Relaxed structures: In0.6875Ga0.3125As0.3125P0.6875/Al0.5625Ga0.4375As on GaAs(001)

Each layer is strained to the substrate's lattice, and an alloy is one quasirandom cell.

A superlattice of the two layers (Al13As30Ga20In15P18), relaxed in r2SCAN:
96
Lattice="7.9917 0 0 0 7.9917 0 0 0 34.9035" pbc="T T T"
Ga 0.051 3.946 0.75
In 3.957 3.963 0.729
In 0.007 0.044 0.822
Ga 3.994 0.061 0.798
P 2.115 0.104 2.25
P 5.881 0.111 2.232
P 1.913 3.893 2.21
As 6.086 3.904 2.199
Ga 2.014 2.017 3.666
Ga 5.977 1.977 3.69
In 2.025 5.975 3.657
In 5.967 6.03 3.677
P 0.001 1.971 4.987
P 3.998 2.089 5.065
P 0.003 6.022 5.138
P 3.996 5.901 5.232
In 0.006 0.033 6.629
In 3.992 0.035 6.616
Ga 4.04 3.961 6.561
In 7.953 3.967 6.578
As 2.113 4 8.057
P 5.877 3.999 8.051
P 1.996 7.987 8.156
P 5.998 7.989 8.157
In 5.966 2.027 9.631
In 2.019 1.98 9.669
In 2.055 6.017 9.73
In 5.932 5.971 9.692
As 4.003 1.892 11.302
As 7.982 2.099 11.254
As 7.984 5.879 11.316
P 4.002 6.117 11.357
Ga 4.001 0.001 12.826
In 7.976 0.026 12.803
Ga 0.046 3.95 12.812
In 3.957 4.016 12.763
P 2.085 0.081 14.237
P 5.896 0.082 14.259
P 1.915 3.903 14.255
As 6.077 3.906 14.257
Ga 2.003 1.987 15.664
Ga 5.981 1.952 15.714
In 1.991 5.993 15.693
In 5.991 6.029 15.739
P 0.008 1.963 17.047
P 3.981 1.997 17.061
P 3.979 5.981 17.249
P 0.008 6.008 17.255
Al 0.002 3.947 18.436
Al 0.01 0.036 18.481
Al 3.981 0.03 18.465
Ga 3.991 3.948 18.474
As 2 0.03 19.905
As 5.988 0.027 19.881
As 1.984 3.961 19.886
As 6.003 3.962 19.878
Al 1.998 2.002 21.345
Ga 5.991 1.998 21.337
Ga 1.997 5.985 21.289
Ga 5.992 5.988 21.281
As 3.997 5.994 22.722
As 7.988 5.995 22.723
As 3.996 1.995 22.759
As 7.99 1.994 22.759
Ga 3.998 4.004 24.161
Ga 7.988 4.003 24.163
Al 3.998 7.983 24.169
Al 7.989 7.984 24.17
As 5.994 0 25.594
As 2 3.998 25.592
As 5.992 3.996 25.592
As 1.998 7.99 25.593
Al 1.999 2 27.02
Al 5.994 2 27.023
Al 1.998 5.992 27.014
Ga 5.993 5.989 27.016
As 0.001 5.986 28.439
As 3.996 6.002 28.441
As 0 2.011 28.451
As 3.998 1.993 28.453
Al 0.001 4.008 29.889
Ga 3.999 4.007 29.869
Al 4.004 7.985 29.887
Al 7.988 7.986 29.85
As 2.013 4.012 31.307
As 5.983 4.013 31.312
As 1.98 7.981 31.276
As 6.017 7.979 31.3
Al 2.001 1.985 32.688
Ga 5.998 1.996 32.711
Ga 1.999 6.012 32.749
Ga 5.998 6 32.77
As 3.988 1.895 34.091
As 0.018 2.07 34.103
As 0.014 5.921 34.198
As 3.99 6.112 34.186
